Relaxed structures from a DFT study of the gas-phase ligand exchange Ir(acac)(CO)2 + SiH2I2 → IrI(CO)2 + SiH2IOC(CH3)(CHC(CH3)(O)); acac: acetylacetonate

They can include metastable forms and fragments. Learned potentials proposed many of the starting structures.

A free molecule (5 C, 9 H, 1 I, 2 O and 1 Si atoms, singlet), relaxed in ωB97X-D3(BJ):
18
pbc="F F F"
C 0.41 -2.756 0.402
H -0.354 -3.043 1.137
H 1.409 -2.939 0.829
H 0.321 -3.376 -0.501
C 0.32 -1.307 0.018
O 1.018 -0.927 -0.964
C -0.536 -0.414 0.718
H -1.116 -0.772 1.567
C -0.782 0.846 0.21
C -1.845 1.749 0.748
H -2.386 1.295 1.588
H -1.379 2.695 1.066
H -2.549 1.992 -0.063
O -0.135 1.346 -0.815
Si 1.465 0.936 -1.305
H 2.448 0.784 -0.215
H 1.67 0.51 -2.695
I 2.022 3.381 -1.726

The products' complex (7 C, 9 H, 2 I, 1 Ir, 4 O and 1 Si atoms, singlet), relaxed in ωB97X-D3(BJ):
24
pbc="F F F"
Ir -0.251 2.118 2.59
C -0.743 -1.805 -3.554
H -1.125 -2.794 -3.273
H -1.555 -1.211 -4.003
H 0.048 -1.904 -4.312
C -0.204 -1.054 -2.378
O 0.376 0.063 -2.645
C -0.293 -1.552 -1.07
H -0.797 -2.498 -0.882
C 0.38 -0.92 -0.031
C 0.52 -1.497 1.333
H 1.591 -1.618 1.559
H -0.001 -2.458 1.43
H 0.115 -0.762 2.048
O 0.994 0.224 -0.192
C 1.162 2.628 3.681
O 2.037 2.929 4.356
C -1.196 1.395 4.007
O -1.784 0.953 4.884
I -2.238 1.323 1.035
Si 0.674 1.362 -1.428
H 1.88 1.881 -2.082
H -0.645 1.965 -1.614
I 1.055 3.23 0.54

An intermediate (7 C, 9 H, 2 I, 1 Ir, 4 O and 1 Si atoms, singlet), relaxed in ωB97X-D3(BJ):
24
pbc="F F F"
Ir 0.508 2.043 -1.046
C 0.383 -2.731 -0.016
H 1.01 -2.871 -0.91
H 0.861 -3.205 0.85
H -0.581 -3.228 -0.212
C 0.151 -1.263 0.198
O -0.329 -0.579 -0.798
C 0.403 -0.66 1.417
H 0.747 -1.293 2.235
C 0.074 0.693 1.73
C -0.059 1.086 3.18
H 0.487 2.024 3.36
H -1.124 1.282 3.385
H 0.295 0.304 3.864
O -0.153 1.613 0.9
C 1.056 2.559 -2.719
O 1.392 2.874 -3.766
C 2.15 2.545 -0.336
O 3.15 2.872 0.111
I -1.907 1.525 -2.061
Si -1.679 -1.01 -1.972
H -2.352 -1.807 -0.926
H -0.758 -1.597 -2.96
I -3.726 -1.178 -3.51
